Relaxed structures from a DFT study of these cases:
- a Si dangling bond (backed by three N) with Sb in place of the Si near the interface of SiO2 on Si3N4
- a Si dangling bond (backed by three N) near the interface of SiO2 on Si3N4

They can include metastable forms and reference structures, such as a clean host or a free molecule. Learned potentials proposed many of the starting structures, and made any amorphous part.

A periodic cell (H10N81O75SbSi96), relaxed in HSE06:
263
Lattice="11.3 0 0 0 11.3 0 0.0291 0.0511 25.4063" pbc="T T T"
O 6.309 10.147 0.138
Si 6.871 8.626 0.243
N 1.798 6.48 0.347
Si 3.223 9.731 0.307
O 10.501 10.592 0.333
O 9.014 5.904 0.359
N 10.724 7.874 0.436
Si 9.641 2.258 0.701
O 5.001 5.922 0.792
N 4.198 8.37 0.814
N 1.683 9.272 0.877
O 11.088 2.956 0.958
Si 1.158 2.032 1.065
Si 6.136 4.801 1.082
N 3.787 11.147 1.087
N 8.306 3.1 1.295
Si 3.488 3.837 1.322
Si 5.518 10.913 1.283
Si 10.016 6.619 1.407
N 6.278 1.04 1.621
O 2.565 2.548 1.675
N 5.097 3.516 1.722
N 9.273 0.879 1.835
N 6.633 7.965 1.828
Si 10.629 11.134 1.889
N 11.212 5.514 2.003
Si 1.532 6.14 1.967
Si 7.783 1.602 2.08
N 0.688 0.887 2.217
N 2.722 4.967 2.331
N 7.119 5.286 2.428
Si 5.04 8.42 2.375
Si 1.313 9.198 2.573
Si 5.527 2.16 2.721
Si 8.042 3.898 2.804
N 5.214 10.059 2.798
N 9.158 7.109 2.894
H 10.282 9.058 2.944
N 10.993 9.776 2.856
Si 3.766 11.023 2.88
Si 7.403 6.926 2.95
N 1.485 7.548 3.076
N 7.082 2.551 3.414
Si 10.989 4.619 3.454
H 3.629 6.894 3.472
N 2.394 10.186 3.508
N 4.317 1.266 3.627
N 0.885 3.424 3.738
N 9.499 3.849 3.737
N 4.413 7.489 3.688
Si 0.719 1.694 3.829
Si 2.39 4.236 3.839
H 9.742 1.881 4.103
N 10.475 1.284 4.448
Si 9.663 6.715 4.528
N 11.171 5.997 4.639
N 6.833 7.379 4.575
N 2.427 5.662 4.722
Si 1.356 6.915 4.719
N 1.972 1.141 4.9
N 3.447 3.52 4.978
Si 3.538 1.858 5.099
N 8.444 5.553 5.108
Si 1.905 10.716 5.094
H 7.428 2.458 5.206
Si 5.253 7.203 5.156
Si 9.039 4.021 5.453
N 0.337 10.413 5.663
Si 10.292 0.305 5.776
N 9.27 7.776 5.835
Si 3.328 4.98 5.944
Si 7.792 6.847 5.916
N 8.077 2.708 5.961
N 4.885 5.659 6.012
N 1.877 7.688 6.204
N 3.081 10.137 6.235
N 8.928 10.678 6.269
H 10.859 5.004 6.354
H 5.563 10.66 6.43
N 10.187 4.305 6.645
N 5.075 8.27 6.55
N 4.194 1.527 6.675
Si 3.367 8.517 6.791
Si 9.304 9.08 6.882
Si 4.288 11.125 6.969
N 10.738 0.839 7.317
N 2.309 5.152 7.356
Si 5.805 5.267 7.429
N 7.011 6.552 7.391
Si 0.365 10.63 7.37
Si 7.485 2.486 7.552
N 6.079 3.538 7.65
Si 1.856 6.773 7.726
N 7.705 9.155 7.733
Si 7.99 10.888 7.745
Si 6.337 8.131 7.847
N 6.809 0.865 7.918
N 10.772 9.268 7.922
N 1.64 0.195 8.138
Si 4.697 2.535 8.082
Si 10.274 3.789 8.229
N 0.606 3.145 8.254
N 3.184 7.68 8.317
Si 0.545 1.484 8.405
N 8.949 2.708 8.505
Si 1.984 4.047 8.612
N 4.221 10.84 8.696
N 4.92 5.538 8.849
N 3.283 3.065 8.869
N 0.601 6.925 8.909
Si 5.67 0.364 9.232
N 8.883 11.149 9.189
Si 0.259 8.584 9.266
Si 4.313 7.012 9.437
Si 2.598 10.956 9.433
N 5.632 8.145 9.464
Si 9.422 1.444 9.575
N 10.23 4.873 9.568
H 5.297 4.981 9.606
N 5.11 1.852 9.709
N 1.703 9.53 9.856
N 11.099 1.265 9.963
N 1.752 4.819 10.138
Si 0.289 5.717 10.182
H 9.548 4.571 10.25
N 6.471 10.643 10.299
Si 3.575 2.289 10.411
N 2.415 0.986 10.664
Si 8.053 11.178 10.677
N 10.895 8.683 10.833
Si 5.864 9.14 10.846
N 8.453 1.57 10.974
N 3.878 6.498 11.029
Si 2.948 5.023 11.341
Si 0.655 0.849 11.365
Si 1.143 9.191 11.448
Sb 9.531 7.388 11.592
N 3.683 3.476 11.703
N 11.21 6.163 11.81
O 7.047 8.753 11.942
N 4.473 9.169 11.913
N 8.699 10.751 12.236
Si 3.75 7.637 12.313
N 0.933 10.662 12.258
N 2.025 8.011 12.384
Si 9.084 1.164 12.49
N 10.787 1.587 12.588
O 2.265 5.429 12.771
Si 1.144 6.604 12.909
O 5.594 4.761 12.953
Si 7.43 9.956 13.028
N 6.077 11.071 13.034
Si 4.52 3.548 13.256
Si 4.602 10.244 13.31
N 9.578 8.161 13.435
O 3.252 11.12 13.497
O 5.411 2.26 13.583
H 10.233 8.92 13.557
O 8.034 1.633 13.664
N 4.642 7.07 13.76
Si 1.693 10.735 13.778
Si 5.99 5.983 13.94
O 7.431 6.795 13.948
Si 6.497 1.157 13.953
Si 0.111 1.875 14.129
O 1.162 3.088 14.199
O 0.832 6.875 14.493
O 0.932 0.565 14.609
O 3.581 3.732 14.612
Si 8.375 7.991 14.613
O 1.504 9.419 14.661
N 7.535 9.488 14.686
N 4.823 9.563 14.902
O 10.238 2.131 15.188
Si 4.5 7.933 15.25
O 6.18 5.171 15.34
Si 2.222 3.301 15.419
Si 1.516 8.015 15.441
O 6.354 0.564 15.471
Si 6.243 10.228 15.645
O 3.034 7.632 15.832
O 9.041 7.822 16.069
O 2.393 1.892 16.256
O 5.614 7.41 16.338
O 1.505 4.386 16.444
Si 6.305 5.978 16.731
Si 10.221 1.987 16.789
O 10.469 5.818 16.842
O 0.806 8.243 16.866
O 8.733 1.551 17.166
O 0.067 0.973 17.28
Si 9.264 6.794 17.291
O 6.116 9.988 17.251
Si 1.673 0.904 17.379
Si 0.184 4.679 17.385
O 7.792 6.091 17.37
O 10.552 3.38 17.494
O 1.946 10.582 17.484
O 5.437 5.133 17.755
Si 1.203 9.25 18.087
O 4.67 2.794 18.385
Si 7.959 1.795 18.552
O 7.26 3.256 18.589
Si 5.819 10.781 18.637
O 6.823 0.709 18.721
O 2.25 1.573 18.739
Si 5.785 3.914 18.741
O 9.643 7.484 18.72
O 11.076 9.679 18.729
O 4.364 0.167 18.788
O 0.572 5.079 18.887
Si 3.812 1.649 19.144
O 2.088 8.403 19.178
Si 9.972 8.84 19.566
O 9.037 1.506 19.711
O 8.559 9.58 19.788
O 6.032 9.843 19.944
O 5.729 4.627 20.182
O 3.831 6.576 20.212
Si 0.727 4.972 20.487
Si 2.494 7.478 20.467
O 3.912 2.119 20.683
O 1.834 3.819 20.723
O 1.302 6.444 20.901
Si 7.367 9.847 20.866
Si 4.831 5.622 21.083
O 10.609 8.758 21.066
Si 8.963 0.995 21.244
O 10.647 4.548 21.281
Si 3.124 3.255 21.514
O 7.663 11.329 21.502
O 10.235 0.071 21.61
O 2.856 8.464 21.711
O 8.959 2.411 22.034
O 3.982 4.555 21.964
O 5.79 6.54 21.978
O 7.264 8.714 22.018
Si 10.837 9.972 22.146
O 1.113 10.277 22.381
Si 10.038 3.556 22.453
O 2.654 2.472 22.82
Si 6.808 7.403 22.876
O 11.281 2.692 22.994
Si 2.181 9.212 22.964
O 8.086 6.486 23.276
O 10.127 9.476 23.506
Si 1.399 2.949 23.684
O 9.327 4.333 23.685
O 1.446 4.626 23.756
O 1.27 8.153 23.794
O 3.676 6.55 24.012
O 3.22 9.825 24.061
Si 8.334 5.366 24.434
N 6.113 7.785 24.395
Si 2.54 5.509 24.584
H 9.555 1.828 24.734
O 1.492 1.895 24.91
O 6.927 4.767 25.021
Si 4.707 7.166 25.138
Si 9.96 9.274 25.094
O 3.355 4.241 25.182
Si 1.078 7.997 25.385
O 8.444 8.884 25.359

A periodic cell (H10N81O75SbSi96, charge -1, net moment 1 μB), relaxed in HSE06:
263
Lattice="11.3 0 0 0 11.3 0 0.0291 0.0511 25.4063" pbc="T T T"
O 6.318 10.139 0.141
Si 6.878 8.618 0.253
Si 3.231 9.725 0.314
O 10.51 10.584 0.325
O 9.02 5.906 0.361
N 1.806 6.475 0.356
N 10.73 7.866 0.439
Si 9.649 2.254 0.696
O 5.01 5.916 0.794
N 4.207 8.365 0.822
O 11.1 2.948 0.946
N 1.692 9.266 0.882
Si 1.169 2.023 1.058
Si 6.144 4.796 1.088
N 3.797 11.141 1.089
N 8.319 3.1 1.293
Si 3.495 3.832 1.324
Si 5.527 10.908 1.286
Si 10.021 6.615 1.42
N 6.285 1.038 1.613
O 2.577 2.538 1.665
N 5.105 3.511 1.72
N 9.278 0.872 1.818
N 6.639 7.957 1.835
Si 10.638 11.13 1.885
N 11.217 5.507 2.008
Si 1.538 6.132 1.977
Si 7.791 1.6 2.074
N 0.701 0.876 2.205
N 2.725 4.956 2.334
N 7.128 5.28 2.431
Si 5.049 8.415 2.388
Si 1.325 9.192 2.582
Si 5.534 2.154 2.721
Si 8.054 3.893 2.809
N 11.002 9.769 2.846
N 5.227 10.056 2.8
N 9.163 7.107 2.902
Si 3.777 11.02 2.888
Si 7.409 6.919 2.966
H 10.29 9.057 2.96
N 1.494 7.54 3.081
N 7.09 2.546 3.404
Si 10.996 4.614 3.465
H 3.624 6.908 3.49
N 2.412 10.175 3.511
N 4.329 1.262 3.63
N 0.891 3.413 3.735
N 9.506 3.845 3.742
N 4.421 7.488 3.701
Si 0.73 1.679 3.828
Si 2.397 4.225 3.846
H 9.757 1.886 4.113
N 10.48 1.253 4.418
Si 9.668 6.715 4.544
N 11.177 5.995 4.641
N 6.834 7.372 4.583
N 2.433 5.651 4.725
Si 1.365 6.907 4.73
N 1.986 1.127 4.892
N 3.454 3.51 4.981
Si 3.548 1.847 5.116
N 8.449 5.554 5.109
Si 1.921 10.702 5.104
H 7.408 2.483 5.203
Si 5.256 7.199 5.177
Si 9.042 4.02 5.466
N 0.351 10.381 5.642
Si 10.304 0.282 5.758
N 9.269 7.775 5.846
Si 7.795 6.843 5.929
N 8.063 2.72 5.951
Si 3.328 4.968 5.958
N 4.883 5.654 6.025
N 1.885 7.674 6.21
N 3.088 10.13 6.256
N 8.927 10.67 6.252
H 10.866 5.001 6.377
H 5.564 10.652 6.443
N 5.083 8.269 6.566
N 4.197 1.518 6.685
N 10.193 4.299 6.652
Si 3.371 8.507 6.812
Si 9.306 9.085 6.895
Si 4.3 11.119 7.004
N 10.764 0.823 7.268
N 2.295 5.123 7.357
Si 5.805 5.255 7.446
N 7.01 6.552 7.401
Si 0.382 10.629 7.355
Si 7.494 2.485 7.556
N 6.078 3.53 7.653
Si 1.851 6.748 7.733
Si 8.012 10.931 7.742
N 7.718 9.174 7.757
N 6.807 0.873 7.91
Si 6.345 8.135 7.874
N 10.78 9.272 7.916
Si 4.708 2.516 8.109
N 1.626 0.193 8.161
Si 10.263 3.762 8.24
N 0.592 3.111 8.274
N 3.184 7.648 8.319
Si 0.477 1.449 8.448
N 8.957 2.67 8.464
Si 1.969 4.012 8.622
N 4.239 10.847 8.725
N 3.291 3.056 8.883
N 4.914 5.512 8.861
N 0.586 6.914 8.897
N 8.885 11.235 9.196
Si 5.737 0.352 9.279
Si 0.28 8.585 9.257
Si 4.305 6.981 9.45
Si 2.602 10.963 9.448
N 5.623 8.102 9.483
H 5.283 4.943 9.614
N 10.201 4.856 9.571
N 5.117 1.833 9.733
Si 9.286 1.541 9.758
N 1.729 9.513 9.857
N 11.036 1.228 9.986
N 1.731 4.812 10.134
Si 0.257 5.706 10.178
N 6.53 10.54 10.247
H 9.606 4.444 10.289
Si 3.574 2.273 10.427
Si 8.275 10.353 10.495
N 2.405 0.983 10.677
N 10.906 8.697 10.812
Si 5.815 9.126 10.855
N 3.85 6.491 11.039
N 8.502 2.096 11.074
Si 2.913 5.016 11.346
Si 0.604 0.851 11.383
Si 1.147 9.194 11.445
Sb 9.472 7.447 11.516
N 3.668 3.48 11.71
N 11.172 6.187 11.788
N 4.422 9.18 11.912
O 6.971 8.788 12.015
N 8.67 10.832 12.129
Si 3.714 7.639 12.317
N 0.93 10.654 12.264
Si 9 1.266 12.382
N 1.999 8.006 12.396
N 10.779 1.548 12.605
O 2.218 5.426 12.769
O 5.575 4.798 12.938
Si 1.097 6.606 12.897
Si 7.407 10.071 12.994
N 6.02 11.123 13.022
Si 4.509 3.581 13.252
Si 4.575 10.26 13.309
N 9.552 8.22 13.37
H 10.165 9.021 13.442
O 3.227 11.13 13.526
O 5.41 2.317 13.616
O 8.029 1.554 13.706
N 4.616 7.083 13.761
Si 1.667 10.739 13.788
Si 5.98 6.016 13.922
O 7.406 6.85 13.944
Si 6.474 1.187 13.957
Si 0.088 1.855 14.123
O 1.159 3.063 14.189
O 0.803 6.873 14.493
O 0.91 0.552 14.649
O 3.563 3.771 14.611
Si 8.362 8.062 14.56
O 1.492 9.418 14.67
N 7.544 9.573 14.658
N 4.819 9.569 14.9
O 10.24 2.164 15.201
Si 4.481 7.946 15.247
O 6.183 5.197 15.321
Si 2.208 3.309 15.399
Si 1.496 8.011 15.432
O 6.293 0.594 15.479
Si 6.235 10.259 15.626
O 3.015 7.637 15.834
O 9.033 7.855 16.02
O 2.404 1.909 16.254
O 5.588 7.423 16.345
O 1.473 4.383 16.434
Si 6.302 5.999 16.71
Si 10.217 2.008 16.79
O 10.457 5.842 16.825
O 0.796 8.247 16.869
O 8.736 1.543 17.175
Si 9.256 6.835 17.245
O 6.13 10.002 17.241
O 0.07 1.01 17.302
Si 1.675 0.922 17.363
Si 0.158 4.693 17.37
O 7.788 6.129 17.351
O 10.512 3.406 17.51
O 1.942 10.596 17.474
O 5.455 5.135 17.741
Si 1.202 9.264 18.074
O 4.685 2.8 18.381
Si 7.967 1.797 18.557
O 7.273 3.261 18.6
Si 5.827 10.786 18.625
O 6.827 0.716 18.74
O 2.261 1.578 18.732
Si 5.798 3.923 18.73
O 9.635 7.522 18.681
O 11.083 9.704 18.73
O 4.372 0.171 18.783
O 0.558 5.098 18.873
Si 3.821 1.654 19.131
O 2.087 8.42 19.176
Si 9.972 8.859 19.549
O 9.042 1.507 19.722
O 8.562 9.6 19.791
O 6.034 9.846 19.938
O 5.733 4.642 20.171
O 3.833 6.591 20.204
Si 0.723 4.981 20.469
Si 2.492 7.489 20.457
O 3.914 2.129 20.671
O 1.831 3.828 20.706
O 1.303 6.45 20.89
Si 7.365 9.854 20.864
Si 4.832 5.634 21.071
O 10.606 8.76 21.054
Si 8.963 0.996 21.251
O 10.648 4.553 21.275
Si 3.122 3.265 21.496
O 7.66 11.333 21.512
O 10.231 0.069 21.626
O 2.854 8.464 21.712
O 3.978 4.566 21.947
O 8.963 2.413 22.041
O 5.789 6.545 21.976
O 7.262 8.717 22.015
Si 10.833 9.963 22.146
Si 10.043 3.562 22.45
O 1.109 10.269 22.388
O 2.655 2.483 22.805
Si 6.808 7.406 22.877
O 11.288 2.7 22.989
Si 2.181 9.206 22.971
O 8.087 6.488 23.276
O 10.127 9.456 23.503
Si 1.406 2.954 23.68
O 9.334 4.342 23.681
O 1.453 4.63 23.758
O 1.276 8.144 23.801
O 3.682 6.549 24.018
O 3.223 9.818 24.065
Si 8.339 5.37 24.438
N 6.118 7.783 24.399
Si 2.546 5.508 24.591
H 9.559 1.834 24.726
O 1.504 1.894 24.9
O 6.934 4.766 25.022
Si 4.714 7.163 25.146
Si 9.967 9.264 25.096
O 3.362 4.238 25.182
Si 1.084 7.991 25.395
O 8.45 8.877 25.363

A periodic cell (H10N81O75SbSi96, charge -2), relaxed in HSE06:
263
Lattice="11.3 0 0 0 11.3 0 0.0291 0.0511 25.4063" pbc="T T T"
O 6.328 10.129 0.144
Si 6.888 8.608 0.259
Si 3.239 9.714 0.319
O 10.519 10.572 0.322
O 9.027 5.903 0.363
N 1.816 6.465 0.361
N 10.738 7.853 0.44
Si 9.658 2.243 0.697
O 5.02 5.907 0.796
N 4.218 8.356 0.826
O 11.11 2.937 0.94
N 1.7 9.256 0.885
Si 1.178 2.01 1.059
Si 6.154 4.787 1.094
N 3.807 11.13 1.09
N 8.33 3.092 1.293
Si 3.504 3.819 1.324
Si 5.536 10.898 1.289
Si 10.03 6.604 1.428
N 6.294 1.029 1.609
O 2.59 2.521 1.656
N 5.114 3.5 1.718
N 9.285 0.859 1.811
N 6.651 7.945 1.839
Si 10.647 11.118 1.887
N 11.225 5.494 2.01
Si 1.546 6.12 1.983
Si 7.8 1.592 2.073
N 0.709 0.864 2.203
N 2.73 4.939 2.331
N 7.139 5.27 2.433
Si 5.061 8.404 2.397
Si 1.336 9.181 2.589
Si 5.542 2.142 2.723
Si 8.066 3.884 2.814
N 11.011 9.757 2.842
N 5.239 10.047 2.801
N 9.174 7.096 2.907
Si 3.788 11.01 2.895
Si 7.42 6.908 2.977
H 10.299 9.048 2.974
N 1.505 7.528 3.081
N 7.098 2.537 3.4
Si 11.005 4.604 3.474
H 3.636 6.9 3.502
N 2.424 10.164 3.513
N 4.341 1.251 3.63
N 0.9 3.399 3.731
N 9.514 3.836 3.745
N 4.436 7.476 3.706
Si 0.738 1.665 3.837
Si 2.408 4.211 3.85
H 9.771 1.885 4.134
N 10.486 1.234 4.416
N 11.19 5.985 4.64
Si 9.681 6.705 4.556
N 6.847 7.362 4.587
N 2.449 5.639 4.719
Si 1.382 6.895 4.737
N 2.002 1.116 4.888
N 3.469 3.499 4.977
Si 3.563 1.837 5.127
N 8.461 5.546 5.114
Si 1.936 10.692 5.115
H 7.398 2.482 5.212
Si 5.269 7.189 5.191
Si 9.049 4.009 5.477
N 0.365 10.376 5.639
Si 10.312 0.27 5.77
N 9.282 7.769 5.849
Si 7.808 6.837 5.94
N 8.062 2.713 5.952
Si 3.339 4.957 5.964
N 4.897 5.641 6.028
N 1.904 7.665 6.203
N 3.107 10.123 6.258
N 8.938 10.661 6.268
H 10.874 4.983 6.393
H 5.578 10.644 6.448
N 5.1 8.263 6.567
N 4.213 1.509 6.688
N 10.207 4.269 6.651
Si 3.386 8.497 6.815
Si 9.327 9.078 6.908
Si 4.319 11.112 7.02
N 10.784 0.816 7.268
N 2.307 5.108 7.35
N 7.018 6.543 7.406
Si 0.399 10.623 7.36
Si 5.815 5.242 7.46
Si 7.506 2.467 7.566
N 6.089 3.518 7.66
Si 1.859 6.732 7.737
N 7.737 9.155 7.765
Si 8.034 10.916 7.781
N 6.821 0.859 7.924
Si 6.357 8.128 7.894
N 10.808 9.26 7.906
Si 4.72 2.505 8.127
N 1.64 0.184 8.17
N 0.609 3.097 8.265
Si 10.275 3.743 8.253
N 3.201 7.631 8.308
Si 0.488 1.441 8.461
N 8.971 2.639 8.454
Si 1.974 4.009 8.635
N 4.257 10.846 8.734
N 3.301 3.051 8.885
N 4.925 5.507 8.871
N 0.598 6.903 8.878
Si 0.33 8.571 9.246
N 8.898 11.205 9.231
Si 5.763 0.34 9.308
Si 4.307 6.976 9.459
N 5.624 8.099 9.495
Si 2.617 10.957 9.464
N 10.211 4.844 9.55
H 5.277 4.931 9.626
N 5.123 1.824 9.747
Si 9.277 1.524 9.772
N 1.778 9.497 9.864
N 11.034 1.224 9.989
N 1.728 4.814 10.126
H 9.539 4.54 10.249
Si 0.229 5.72 10.223
N 6.556 10.514 10.254
Si 3.573 2.274 10.435
Si 8.334 10.244 10.528
N 2.406 0.984 10.681
N 10.943 8.698 10.771
Si 5.782 9.143 10.87
N 3.836 6.504 11.039
N 8.493 2.131 11.064
Sb 9.167 7.791 11.217
Si 0.586 0.851 11.392
Si 2.886 5.03 11.356
Si 1.141 9.184 11.445
N 3.653 3.487 11.711
N 11.19 6.175 11.786
N 4.371 9.207 11.904
O 6.862 8.784 12.093
N 8.625 10.887 12.152
Si 3.68 7.653 12.319
N 0.91 10.654 12.262
Si 8.954 1.296 12.382
N 1.986 8.024 12.429
N 10.755 1.558 12.605
O 2.258 5.457 12.802
O 5.558 4.805 12.939
Si 1.056 6.597 12.872
Si 7.394 10.08 13.016
N 5.997 11.135 13.041
Si 4.486 3.594 13.25
N 9.377 8.351 13.182
H 10.009 9.136 13.255
Si 4.547 10.275 13.309
O 3.2 11.147 13.538
O 5.373 2.325 13.629
O 7.992 1.612 13.713
N 4.604 7.103 13.757
Si 1.641 10.743 13.786
Si 5.955 6.028 13.916
Si 6.447 1.204 13.965
O 7.379 6.846 13.965
Si 0.068 1.866 14.115
O 1.141 3.073 14.195
O 0.766 6.884 14.487
Si 8.348 8.081 14.486
O 0.888 0.565 14.648
O 3.551 3.783 14.62
O 1.463 9.442 14.697
N 7.515 9.582 14.69
N 4.784 9.588 14.909
O 10.228 2.178 15.208
Si 4.454 7.96 15.24
O 6.13 5.209 15.325
Si 2.199 3.312 15.393
Si 1.468 8.012 15.413
O 6.271 0.61 15.493
Si 6.206 10.271 15.627
O 2.989 7.64 15.824
O 9.125 7.844 15.9
O 2.408 1.909 16.246
O 5.55 7.444 16.357
O 1.471 4.37 16.452
Si 6.293 6.033 16.693
Si 10.217 2.009 16.791
O 10.461 5.834 16.82
O 0.79 8.249 16.873
O 8.741 1.533 17.188
Si 9.275 6.868 17.168
O 0.074 1.015 17.304
O 7.795 6.195 17.288
O 6.11 10.015 17.25
Si 1.679 0.927 17.353
Si 0.152 4.688 17.372
O 10.505 3.402 17.53
O 1.953 10.604 17.481
O 5.498 5.168 17.77
Si 1.207 9.269 18.063
O 4.697 2.819 18.378
Si 7.973 1.795 18.565
O 7.289 3.264 18.616
O 9.632 7.567 18.614
Si 5.823 10.796 18.63
O 2.265 1.596 18.721
Si 5.817 3.935 18.734
O 11.098 9.727 18.738
O 4.373 0.188 18.797
O 6.828 0.722 18.763
O 0.547 5.103 18.879
Si 3.824 1.675 19.121
O 2.088 8.425 19.178
Si 9.972 8.873 19.521
O 9.049 1.503 19.733
O 8.561 9.61 19.787
O 6.03 9.854 19.947
O 5.737 4.633 20.188
O 3.836 6.589 20.202
Si 0.719 4.986 20.469
Si 2.495 7.49 20.451
O 3.916 2.147 20.664
O 1.824 3.831 20.712
O 1.306 6.452 20.892
Si 7.366 9.855 20.863
O 10.594 8.752 21.037
Si 4.833 5.634 21.072
Si 8.969 0.989 21.259
O 10.647 4.556 21.284
Si 3.12 3.272 21.495
O 7.664 11.329 21.524
O 10.234 0.059 21.636
O 2.863 8.455 21.715
O 3.971 4.575 21.953
O 5.789 6.547 21.979
O 7.268 8.713 22.013
O 8.969 2.407 22.051
Si 10.832 9.944 22.138
O 1.109 10.247 22.383
Si 10.048 3.558 22.455
O 2.661 2.482 22.803
Si 6.814 7.403 22.879
O 11.295 2.697 22.99
Si 2.186 9.193 22.973
O 8.091 6.479 23.276
O 10.135 9.433 23.5
Si 1.413 2.948 23.683
O 9.34 4.337 23.687
O 1.46 4.624 23.765
O 1.284 8.131 23.806
O 3.691 6.542 24.023
O 3.226 9.809 24.067
Si 8.345 5.365 24.442
N 6.126 7.776 24.402
Si 2.556 5.5 24.597
H 9.566 1.827 24.725
O 1.512 1.882 24.897
O 6.941 4.758 25.024
Si 9.977 9.25 25.096
O 3.374 4.229 25.181
Si 4.724 7.156 25.152
Si 1.094 7.981 25.401
O 8.459 8.867 25.361
